Relaxed structures: ScRuGa

One point defect at a time was put into ScRuGa: Ga-on-Sc antisite; Ga vacancy (next to 6 Ru and 3 Sc); Ga vacancy (next to 3 Ru and 6 Sc). The perfect cell has 27 atoms. Its lattice was held, and the atoms relaxed.

ScRuGa (P-62m), relaxed in PBEsol:
{"group": "P-62m", "cell": {"a": 7.085, "c": 3.285}, "sites": [["Ga", "1a", 0, 0, 0], ["Ga", "2d", "1/3", "2/3", 0.5], ["Ru", "3g", 0, 0.733, 0.5], ["Sc", "3f", 0, 0.381, 0]]}

ScRuGa (P-62m), relaxed in r2SCAN+SOC:
{"group": "P-62m", "cell": {"a": 7.128, "c": 3.315}, "sites": [["Ga", "1b", 0, 0, 0.5], ["Ga", "2c", "1/3", "2/3", 0], ["Ru", "3f", 0, 0.734, 0], ["Sc", "3g", 0, 0.3817, 0.5]]}

A neutral Ga-on-Sc antisite in ScRuGa (P-62m), 27-atom cell, relaxed in r2SCAN:
27
Lattice="7.1284 0 3.3135 -3.5642 6.1734 3.3135 -3.5642 -6.1734 3.3135" pbc="T T T"
Ru -0.959 1.661 1.622
Ru -0.949 -1.64 1.659
Ru 1.895 0.002 1.659
Sc -2.131 -3.842 3.326
Sc 1.371 -2.374 3.346
Sc 4.393 -0.076 3.326
Sc -2.694 0.046 3.304
Ga 0.004 -0.007 3.309
Sc 1.307 2.357 3.304
Sc -2.195 3.802 3.262
Ga -3.553 -2.042 4.922
Ru -5.205 -0.017 4.948
Ga -3.559 2.08 4.945
Ga 3.545 2.056 4.922
Ga -0.021 4.122 4.945
Ru 2.617 4.499 4.948
Ru 2.599 -4.501 4.995
Ru -0.934 -1.648 4.986
Ru 1.895 -0.015 4.986
Ru -0.944 1.635 4.977
Ga 0.018 -4.094 5.052
Ga 3.537 -2.063 5.052
Ga 1.352 -2.341 6.643
Sc -2.734 0.027 6.627
Ga 0.001 -0.002 6.649
Sc 1.344 2.381 6.627
Ga 0.004 -0.006 9.921

A neutral Ga-on-Sc antisite in ScRuGa (P-62m), 27-atom cell, relaxed in PBEsol:
27
Lattice="7.085 0 3.2851 -3.5425 6.1358 3.2851 -3.5425 -6.1358 3.2851" pbc="T T T"
Ru -0.946 -1.634 1.644
Ru 1.888 0.003 1.644
Ru -0.956 1.656 1.602
Sc -2.18 3.777 3.229
Sc -2.122 -3.826 3.296
Sc 1.362 -2.359 3.323
Sc 4.374 -0.075 3.296
Ga 0.004 -0.007 3.282
Sc -2.673 0.053 3.276
Sc 1.291 2.341 3.276
Ga -3.523 -2.026 4.877
Ru -0.932 -1.641 4.948
Ru -5.166 -0.016 4.901
Ru 1.888 -0.013 4.948
Ru -0.942 1.632 4.934
Ga 3.516 2.038 4.877
Ga -3.538 2.07 4.905
Ga -0.023 4.099 4.905
Ru 2.597 4.466 4.901
Ru 2.578 -4.465 4.958
Ga 0.009 -4.075 5.008
Ga 3.525 -2.045 5.008
Ga 1.348 -2.335 6.585
Sc -2.716 0.026 6.57
Ga -0.002 0.003 6.594
Sc 1.335 2.365 6.57
Ga 0.007 -0.011 9.832

A neutral Ga vacancy (next to 6 Ru and 3 Sc) in ScRuGa (P-62m), 27-atom cell, relaxed in r2SCAN:
{"group": "R3m", "cell": {"a": 12.347, "c": 9.941}, "sites": [["Ga", "3a", 0, 0, 0.3338], ["Ga", "3a", 0, 0, 0.6665], ["Ga", "18c", 0.0049, 0.3372, 0.8336], ["Ru", "9b", 0.1785, 0.0893, 0.1691], ["Ru", "9b", 0.1801, 0.09, 0.5014], ["Ru", "9b", 0.1805, 0.0903, 0.8286], ["Sc", "9b", 0.0769, 0.5385, 0.0035], ["Sc", "9b", 0.0779, 0.5389, 0.3307], ["Sc", "9b", 0.1081, 0.2162, 0.9996]]}

A neutral Ga vacancy (next to 6 Ru and 3 Sc) in ScRuGa (P-62m), 27-atom cell, relaxed in PBEsol:
{"group": "R3m", "cell": {"a": 12.272, "c": 9.855}, "sites": [["Ga", "3a", 0, 0, 0.3361], ["Ga", "3a", 0, 0, 0.6652], ["Ga", "18c", 0.0051, 0.3367, 0.8335], ["Ru", "9b", 0.177, 0.0885, 0.1686], ["Ru", "9b", 0.1797, 0.0899, 0.8293], ["Ru", "9b", 0.1819, 0.091, 0.5015], ["Sc", "9b", 0.0774, 0.5387, 0.0028], ["Sc", "9b", 0.0782, 0.5391, 0.3306], ["Sc", "9b", 0.1084, 0.2168, 0.9998]]}

A neutral Ga vacancy (next to 3 Ru and 6 Sc) in ScRuGa (P-62m), 27-atom cell, relaxed in r2SCAN:
{"group": "R3", "cell": {"a": 12.347, "c": 9.941}, "sites": [["Ga", "3a", 0, 0, 0.5185], ["Ga", "3a", 0, 0, 0.8173], ["Ga", "9b", 0.0005, 0.329, 0.3335], ["Ga", "9b", 0.0011, 0.6673, 0.1663], ["Ru", "9b", 0.1774, 0.4165, 0.8314], ["Ru", "9b", 0.1783, 0.4202, 0.5026], ["Ru", "9b", 0.1788, 0.42, 0.1664], ["Sc", "9b", 0.0707, 0.8806, 0.3291], ["Sc", "9b", 0.0745, 0.8806, 0.0031], ["Sc", "9b", 0.0843, 0.8737, 0.6668]]}

A neutral Ga vacancy (next to 3 Ru and 6 Sc) in ScRuGa (P-62m), 27-atom cell, relaxed in PBEsol:
{"group": "R3", "cell": {"a": 12.272, "c": 9.855}, "sites": [["Ga", "3a", 0, 0, 0.1498], ["Ga", "3a", 0, 0, 0.8526], ["Ga", "9b", 0.0009, 0.6669, 0.4996], ["Ga", "9b", 0.0048, 0.3381, 0.3335], ["Ru", "9b", 0.1783, 0.4171, 0.1644], ["Ru", "9b", 0.1789, 0.421, 0.8356], ["Ru", "9b", 0.1797, 0.4205, 0.5004], ["Sc", "9b", 0.0708, 0.8815, 0.6617], ["Sc", "9b", 0.0741, 0.8815, 0.3373], ["Sc", "9b", 0.0853, 0.8738, 0.0002]]}

A neutral Ga vacancy (next to 3 Ru and 6 Sc) in ScRuGa (P-62m), 27-atom cell, relaxed in r2SCAN+SOC:
{"group": "R3", "cell": {"a": 12.346, "c": 9.944}, "sites": [["Ga", "3a", 0, 0, 0.5183], ["Ga", "3a", 0, 0, 0.8175], ["Ga", "9b", 0.0006, 0.3291, 0.3335], ["Ga", "9b", 0.0011, 0.6673, 0.1663], ["Ru", "9b", 0.1773, 0.4165, 0.8314], ["Ru", "9b", 0.1782, 0.4203, 0.5026], ["Ru", "9b", 0.1788, 0.42, 0.1664], ["Sc", "9b", 0.0707, 0.8804, 0.3291], ["Sc", "9b", 0.0745, 0.8804, 0.0031], ["Sc", "9b", 0.0841, 0.8736, 0.6668]]}
